Relaxed structures from a DFT study of Ta(NtBu)(NEt2)3 adsorbed on bare monoclinic HfO2(-111)

They can include metastable forms and reference structures, such as a clean host or a free molecule. Learned potentials proposed many of the starting structures, and made any amorphous part.

A slab (C16H39Hf48N4O96Ta), relaxed in r2SCAN+rVV10 with the first 48 atoms held:
204
Lattice="14.5298 0 0 -5.9445 12.018 0 0 0 33" pbc="T T F"
O -1.796 4.735 5
O 5.469 4.735 5
O -4.769 10.744 5
O 2.496 10.744 5
O 6.371 1.006 5.448
O 13.636 1.006 5.448
O 3.399 7.015 5.448
O 10.664 7.015 5.448
O 1.062 4.22 5.553
O 8.327 4.22 5.553
O -1.91 10.229 5.553
O 5.355 10.229 5.553
O 4.386 2.418 5.949
O 11.651 2.418 5.949
Hf -0.927 3.218 5.904
Hf 6.338 3.218 5.904
O 1.414 8.427 5.949
O 8.679 8.427 5.949
Hf -3.899 9.227 5.904
Hf 3.366 9.227 5.904
O 2.533 0.818 6.135
O 9.798 0.818 6.135
O -0.439 6.827 6.135
O 6.826 6.827 6.135
Hf 4.563 0.286 6.16
Hf 11.828 0.286 6.16
Hf 1.591 6.295 6.16
Hf 8.855 6.295 6.16
Hf 2.466 2.927 6.445
Hf 9.731 2.927 6.445
Hf -2.313 5.989 6.425
Hf 4.952 5.989 6.425
Hf -0.506 8.936 6.445
Hf 6.759 8.936 6.445
Hf -5.285 11.998 6.425
Hf 1.98 11.998 6.425
O 3.114 4.87 6.943
O 10.379 4.87 6.943
O 0.142 10.879 6.943
O 7.407 10.879 6.943
O 0.626 2.193 7.154
O 7.891 2.193 7.154
O -2.346 8.202 7.154
O 4.918 8.202 7.154
O -1.346 4.339 7.492
O 5.919 4.339 7.492
O -4.319 10.348 7.492
O 2.946 10.348 7.492
O 4.702 0.607 8.124
O 11.947 0.596 8.127
O 1.715 6.626 8.135
O 8.992 6.628 8.128
O 2.833 2.799 8.496
O 10.109 2.805 8.49
O -0.119 8.812 8.502
O 7.136 8.817 8.504
O 0.33 0.112 8.727
O 7.591 0.106 8.74
O -2.638 6.13 8.731
O 4.63 6.131 8.742
Hf 10.046 4.979 9.025
Hf -0.182 10.973 9.034
Hf 7.08 10.987 9.029
Hf 2.778 5.004 9.059
O 0.881 4.246 9.206
O 8.141 4.252 9.155
O -2.095 10.256 9.159
O 5.176 10.259 9.218
Hf 0.888 2.075 9.263
Hf 8.15 2.078 9.264
Hf -2.073 8.094 9.271
Hf 5.185 8.099 9.316
O -1.081 2.579 9.547
Hf -1.081 4.743 9.493
Hf 6.182 4.735 9.485
Hf 3.206 10.738 9.504
Hf -4.043 10.752 9.496
O 6.202 2.555 9.6
O -4.034 8.575 9.603
O 3.227 8.591 9.592
Hf 4.28 1.831 9.724
Hf 11.562 1.853 9.719
Hf 8.59 7.856 9.736
Hf 1.338 7.83 9.782
O 2.454 0.691 10.033
O 9.714 0.689 10.036
O 6.755 6.7 10.04
O -0.525 6.712 10.065
O 4.242 3.994 10.245
O 11.485 4.023 10.264
O 1.261 10.012 10.303
O 8.53 10.024 10.272
O 5.3 0.171 10.634
O 12.649 0.222 10.628
O 9.63 6.201 10.64
O 2.367 6.225 10.656
O 8.498 2.557 11.249
O 1.106 2.424 11.275
O 5.464 8.482 11.339
O -1.758 8.553 11.271
O -0.835 4.6 11.597
O 6.466 4.617 11.607
O -3.785 10.632 11.621
O 3.507 10.623 11.666
O 3.951 1.949 11.821
O 11.236 1.974 11.793
O 8.249 7.958 11.833
O 1.017 7.967 11.895
Hf 9.396 0.855 12.277
Hf 4.597 3.889 12.299
Hf 11.864 3.895 12.317
Hf -0.841 6.834 12.318
Hf 6.394 6.8 12.262
Hf 8.905 9.896 12.32
O 7.496 0.05 12.41
Hf 2.121 0.825 12.353
O 4.527 5.995 12.405
Hf 1.639 9.908 12.362
Hf 5.487 0.544 12.587
Hf 12.775 0.546 12.588
O -2.728 6.024 12.562
Hf 9.778 6.542 12.599
O 2.654 4.381 12.7
Hf 2.544 6.532 12.749
O -5.69 11.988 12.681
Hf 0.726 3.602 12.833
O 6.971 10.37 12.813
Hf 8.009 3.607 12.855
O 9.971 4.42 12.907
Hf -2.214 9.62 12.874
O -0.239 10.44 12.943
Hf 4.994 9.701 12.961
O -1.268 2.595 13.222
O 6.029 2.588 13.193
O -4.221 8.606 13.226
O 5.025 11.893 13.245
O 0.66 5.757 13.275
O 7.952 5.813 13.277
O 3.066 8.627 13.297
O -2.267 11.82 13.32
O 8.851 2.056 13.748
O 1.618 2.099 13.771
O -1.37 8.079 13.764
O 5.766 7.906 13.879
H 2.533 11.185 14.337
H 3.822 4.201 14.525
H 5.258 5.258 14.759
H 0.838 7.385 14.87
N 3.402 6.208 15.06
H 7.521 7.261 15.091
C 4.267 4.999 15.152
H 6.593 11.31 15.163
H 7.032 9.615 15.303
N 4.964 9.978 15.294
C 2.609 10.875 15.385
H 1.699 5.027 15.458
H 2.197 9.874 15.511
H 4.416 11.98 15.617
H 9.125 5.55 15.71
C 6.346 10.372 15.684
Ta 4.675 7.885 15.788
H 7.513 4.856 15.896
C 2.17 5.939 15.854
C 1.171 7.077 15.858
C 4.041 10.979 15.865
H 1.981 11.584 15.928
C 7.597 7.011 16.144
C 8.198 5.615 16.284
H 0.268 6.774 16.393
H 1.6 7.935 16.362
H 5.281 3.661 16.486
C 4.436 4.351 16.525
H 8.283 7.74 16.599
H 3.553 3.776 16.803
N 6.267 7.162 16.754
H 2.442 5.723 16.889
H 4.044 10.882 16.953
C 6.594 10.591 17.17
H 4.63 5.09 17.299
H 8.436 5.357 17.316
N 3.735 8.23 17.286
H 7.667 10.703 17.336
H 6.107 11.492 17.544
H 1.16 9.208 17.718
H 6.243 9.739 17.749
H 2.296 10.522 18.05
H 6.473 5.657 18.206
C 6.295 6.739 18.161
C 1.934 9.557 18.4
C 3.09 8.55 18.544
H 1.71 6.866 18.575
H 5.301 6.903 18.566
H 8.357 7.183 18.749
C 7.335 7.419 19.047
H 7.227 8.504 19.048
H 4.5 10.107 19.109
C 2.525 7.266 19.177
H 3.298 6.499 19.262
H 1.471 9.709 19.377
C 4.098 9.181 19.52
H 4.93 8.511 19.735
H 7.205 7.068 20.073
H 2.139 7.476 20.177
H 3.6 9.416 20.464

A slab (C16H39Hf48N4O96Ta), relaxed in r2SCAN+rVV10 with the first 48 atoms held:
204
Lattice="14.5298 0 0 -5.9445 12.018 0 0 0 33" pbc="T T F"
O -1.796 4.735 5
O 5.469 4.735 5
O -4.769 10.744 5
O 2.496 10.744 5
O 6.371 1.006 5.448
O 13.636 1.006 5.448
O 3.399 7.015 5.448
O 10.664 7.015 5.448
O 1.062 4.22 5.553
O 8.327 4.22 5.553
O -1.91 10.229 5.553
O 5.355 10.229 5.553
O 4.386 2.418 5.949
O 11.651 2.418 5.949
Hf -0.927 3.218 5.904
Hf 6.338 3.218 5.904
O 1.414 8.427 5.949
O 8.679 8.427 5.949
Hf -3.899 9.227 5.904
Hf 3.366 9.227 5.904
O 2.533 0.818 6.135
O 9.798 0.818 6.135
O -0.439 6.827 6.135
O 6.826 6.827 6.135
Hf 4.563 0.286 6.16
Hf 11.828 0.286 6.16
Hf 1.591 6.295 6.16
Hf 8.855 6.295 6.16
Hf 2.466 2.927 6.445
Hf 9.731 2.927 6.445
Hf -2.313 5.989 6.425
Hf 4.952 5.989 6.425
Hf -0.506 8.936 6.445
Hf 6.759 8.936 6.445
Hf -5.285 11.998 6.425
Hf 1.98 11.998 6.425
O 3.114 4.87 6.943
O 10.379 4.87 6.943
O 0.142 10.879 6.943
O 7.407 10.879 6.943
O 0.626 2.193 7.154
O 7.891 2.193 7.154
O -2.346 8.202 7.154
O 4.918 8.202 7.154
O -1.346 4.339 7.492
O 5.919 4.339 7.492
O -4.319 10.348 7.492
O 2.946 10.348 7.492
O 4.7 0.619 8.128
O 11.951 0.616 8.135
O 1.71 6.604 8.127
O 8.994 6.615 8.124
O 2.843 2.808 8.504
O 10.118 2.803 8.502
O -0.128 8.813 8.49
O 7.126 8.808 8.496
O 0.337 0.122 8.743
O 7.599 0.12 8.732
O -2.646 6.115 8.74
O 4.623 6.12 8.726
Hf 2.788 4.978 9.029
Hf 10.056 4.964 9.034
Hf -0.191 10.988 9.025
Hf 7.07 11.013 9.059
O 0.883 4.25 9.219
O 8.142 4.247 9.16
O -2.096 10.26 9.155
O 5.173 10.255 9.207
Hf 0.892 2.09 9.316
Hf 8.164 2.085 9.271
Hf -2.087 8.086 9.264
Hf 5.18 8.083 9.263
Hf -1.086 4.728 9.504
Hf 6.194 4.743 9.496
O 3.211 8.587 9.547
Hf -4.056 10.744 9.484
Hf 3.212 10.752 9.493
O -1.066 2.582 9.591
O 6.203 2.566 9.603
O -4.035 8.564 9.599
Hf 4.297 1.847 9.736
Hf 8.572 7.84 9.724
Hf 1.324 7.861 9.719
Hf 11.575 1.82 9.782
O 2.462 0.69 10.039
O -0.524 6.698 10.036
O 6.747 6.699 10.033
O 9.713 0.703 10.066
O 8.534 10.002 10.245
O 4.237 4.015 10.272
O 11.498 4.003 10.304
O 1.247 10.031 10.264
O 5.337 0.192 10.64
O 2.413 6.231 10.628
O 9.593 6.18 10.635
O 12.605 0.216 10.656
O 1.169 2.471 11.34
O 8.479 2.543 11.271
O 5.397 8.431 11.276
O -1.74 8.565 11.25
O 6.452 4.623 11.621
O -3.772 10.625 11.607
O 3.457 10.608 11.597
O -0.786 4.613 11.666
O 3.956 1.949 11.833
O 0.998 7.982 11.793
O 8.243 7.957 11.821
O 11.255 1.958 11.896
Hf 2.1 0.79 12.262
Hf 9.396 0.824 12.318
Hf 4.612 3.886 12.319
Hf -0.842 6.863 12.278
Hf 1.626 9.903 12.317
Hf 8.888 9.897 12.299
Hf 11.876 3.899 12.363
O -2.741 6.058 12.413
Hf 6.413 6.833 12.353
O -5.711 12.002 12.411
O 7.509 0.015 12.561
Hf 5.486 0.533 12.598
Hf 2.537 6.554 12.588
Hf 9.78 6.552 12.588
O 4.547 5.978 12.683
O 6.945 10.389 12.697
Hf 12.78 0.522 12.751
O 2.678 4.36 12.811
Hf 5.018 9.61 12.833
Hf 8.022 3.61 12.873
O 9.998 4.431 12.943
Hf -2.229 9.615 12.855
O -0.266 10.428 12.908
Hf 0.701 3.691 12.962
O 6.016 2.596 13.225
O 0.732 5.884 13.246
O -4.209 8.597 13.194
O 3.023 8.604 13.222
O -1.228 2.618 13.3
O 7.97 5.811 13.32
O -2.285 11.822 13.274
O 4.951 11.765 13.276
O -1.386 8.065 13.748
O 8.866 2.07 13.764
O 5.911 8.108 13.771
O 1.472 1.893 13.88
H -1.744 5.181 14.338
H 8.095 10.208 14.528
H -4.996 11.258 14.769
H 11.063 1.384 14.866
N 13.626 0.199 15.061
H 3.211 1.199 15.094
H 2.318 5.285 15.162
C 8.54 11.004 15.158
H 2.745 3.586 15.3
N 0.679 3.964 15.295
C -1.67 4.876 15.388
H 12.441 3.878 15.518
H 5.971 11.048 15.465
H 0.144 5.97 15.619
C 2.064 4.349 15.683
H -1.183 11.449 15.707
Ta 0.377 1.872 15.788
C 11.4 1.084 15.855
C -0.237 4.971 15.867
H -2.292 5.593 15.927
H -2.821 10.81 15.876
C 6.448 11.959 15.857
C 3.28 0.941 16.145
H 11.836 1.945 16.35
C -2.111 11.542 16.275
H 10.498 0.791 16.397
H 9.539 9.659 16.498
C 8.698 10.355 16.532
H 3.992 1.643 16.602
N 1.958 1.132 16.759
H 7.81 9.786 16.806
H 6.718 11.747 16.893
H -0.234 4.874 16.956
C 2.317 4.564 17.169
N -0.56 2.225 17.286
H 3.391 4.671 17.332
H 8.893 11.093 17.306
H -1.893 11.264 17.306
H 1.836 5.467 17.544
H 11.392 3.199 17.726
H 1.963 3.713 17.747
H -2.001 4.52 18.037
C 1.983 0.719 18.169
H -3.812 11.651 18.223
C 12.171 3.557 18.398
C -1.201 2.553 18.545
H 0.996 0.913 18.578
H 11.954 0.866 18.588
H 4.059 1.103 18.747
C 3.046 1.378 19.043
H 2.974 2.466 19.028
H 0.203 4.121 19.095
C 12.768 1.273 19.187
H 13.542 0.508 19.279
H 11.714 3.718 19.378
C -0.189 3.193 19.512
H 0.649 2.531 19.723
H 2.908 1.047 20.075
H 12.38 1.491 20.185
H -0.682 3.428 20.458

The free adsorbate (C16H39N4Ta), relaxed in r2SCAN+rVV10:
60
C16H39N4Ta
Ta 0.066 -0.011 -0.011
C -1.103 0.832 3.708
C -1.921 0.656 2.423
C -2.92 -0.492 2.608
C -2.681 1.953 2.118
N -1.038 0.35 1.334
H -0.569 -0.09 3.944
H -1.751 1.084 4.551
H -0.371 1.632 3.581
H -3.596 -0.288 3.442
H -2.388 -1.423 2.811
H -3.515 -0.626 1.703
H -3.248 1.848 1.191
H -1.98 2.781 2.002
H -3.376 2.197 2.926
C 3.679 0.089 2.218
C 2.316 -0.582 2.077
N 1.821 -0.633 0.708
C 2.667 -1.354 -0.236
C 2.899 -2.819 0.119
H 3.656 1.097 1.8
H 4.467 -0.472 1.712
H 3.953 0.161 3.272
H 1.58 -0.033 2.665
H 2.366 -1.592 2.508
H 3.633 -0.844 -0.364
H 2.187 -1.315 -1.224
H 3.477 -2.92 1.039
H 3.452 -3.322 -0.676
H 1.944 -3.33 0.258
C 0.199 -2.939 -2.831
C -0.384 -1.565 -2.516
N -0.824 -1.408 -1.133
C -2.074 -2.095 -0.823
C -3.309 -1.32 -1.269
H 0.528 -2.988 -3.872
H -0.537 -3.73 -2.68
H 1.054 -3.153 -2.187
H -1.212 -1.35 -3.207
H 0.372 -0.8 -2.734
H -2.077 -3.092 -1.282
H -2.119 -2.252 0.256
H -3.305 -1.141 -2.346
H -4.223 -1.867 -1.026
H -3.339 -0.352 -0.764
C -1.529 2.628 -2.425
C -0.608 2.767 -1.216
N 0.32 1.65 -1.09
C 1.531 1.794 -1.89
C 2.584 2.683 -1.236
H -2.197 3.489 -2.509
H -2.136 1.726 -2.329
H -0.959 2.554 -3.353
H -1.21 2.82 -0.307
H -0.052 3.713 -1.281
H 1.976 0.805 -2.064
H 1.278 2.179 -2.888
H 3.464 2.782 -1.875
H 2.192 3.683 -1.044
H 2.89 2.25 -0.283
